Relaxed crystal structures

CdSiO3 (R-3), relaxed in HSE06:
{"group": "R-3", "cell": {"a": 4.871, "c": 15.064}, "sites": [["Cd", "6c", 0, 0, 0.367], ["Si", "6c", 0, 0, 0.1625], ["O", "18f", 0.327, 0.0571, 0.2329]]}

HgSiO3 (R-3), relaxed in HSE06:
{"group": "R-3", "cell": {"a": 4.889, "c": 15.793}, "sites": [["Hg", "6c", 0, 0, 0.3706], ["Si", "6c", 0, 0, 0.1641], ["O", "18f", 0.3291, 0.0609, 0.2294]]}

PbSiO4 (I41/amd), relaxed in HSE06:
{"group": "I4_1/amd", "origin": 2, "cell": {"a": 6.699, "c": 6.131}, "sites": [["Pb", "4a", 0, 0.75, 0.125], ["Si", "4b", 0, 0.25, 0.375], ["O", "16h", 0, 0.0688, 0.1969]]}

SnSiO4 (Cmmm), relaxed in HSE06:
{"group": "Cmmm", "cell": {"a": 6.24, "b": 6.413, "c": 2.936}, "sites": [["Sn", "2a", 0, 0, 0], ["Si", "2c", 0.5, 0, 0.5], ["O", "4h", 0.2191, 0, 0.5], ["O", "4i", 0, 0.3226, 0]]}
